Relaxed structures: P4/nmm LaOCl(001) on P4/nmm Bi2OS2(001)

1 cell of LaOCl(001) on 1 of Bi2OS2(001), with [010] along [100]; the film is strained by −3.6% and −3.6% in the plane and +4.4% along its normal. The learned potential PET-MAD placed the film on the substrate, for up to three pairs of terminations. DFT then relaxed up to 6 Å on each side of the interface, with the rest of the substrate held and the rest of the film rigid, and the same atoms of each slab alone.

The interface (8 Bi, 6 Cl, 6 La, 10 O and 8 S atoms), relaxed in r2SCAN+rVV10:
38
Lattice="3.9508 0 0 0 3.9508 0 0 0 60.48" pbc="T T F"
S 0.004 1.98 6.528
Bi 1.967 0.002 6.871
S 1.976 0.002 9.357
Bi 0 1.975 10.691
O 0 0 11.946
O 1.975 1.975 11.946
Bi 1.975 0 13.201
S 0 1.975 14.553
Bi 0 1.975 17.056
S 1.975 0 17.417
S 0 1.975 20.395
Bi 1.975 0 20.756
S 1.975 0 23.26
Bi 0 1.975 24.611
O 0 0 25.866
O 1.975 1.975 25.866
Bi 1.975 0 27.121
S 3.95 1.976 28.472
Bi 0.029 1.967 30.974
S 2.07 3.927 31.492
Cl 0.105 1.952 34.159
La 2.08 3.928 35.524
O 2.081 1.952 36.801
O 0.106 3.927 36.801
La 0.106 1.952 38.08
Cl 2.081 3.927 39.459
Cl 0.106 1.952 41.337
La 2.081 3.928 42.715
O 2.081 1.952 43.996
O 0.105 3.928 43.993
La 0.105 1.952 45.273
Cl 2.081 3.927 46.653
Cl 0.106 1.952 48.531
La 2.083 3.929 49.925
O 2.087 1.953 51.202
O 0.111 3.929 51.2
La 0.108 1.953 52.479
Cl 2.083 3.93 53.945

The strained slab of P4/nmm LaOCl(001) alone (6 Cl, 6 La and 6 O atoms), relaxed in r2SCAN+rVV10:
18
Lattice="3.9508 0 0 0 3.9508 0 0 0 33.6" pbc="T T F"
Cl 0.107 1.951 6.848
La 2.083 3.926 8.316
O 2.085 1.95 9.595
O 0.109 3.926 9.592
La 0.108 1.95 10.87
Cl 2.082 3.925 12.266
Cl 0.107 1.95 14.144
La 2.082 3.926 15.522
O 2.082 1.95 16.803
O 0.106 3.926 16.8
La 0.106 1.95 18.081
Cl 2.082 3.925 19.46
Cl 0.107 1.95 21.338
La 2.084 3.927 22.733
O 2.087 1.952 24.009
O 0.112 3.927 24.007
La 0.108 1.951 25.287
Cl 2.084 3.928 26.753
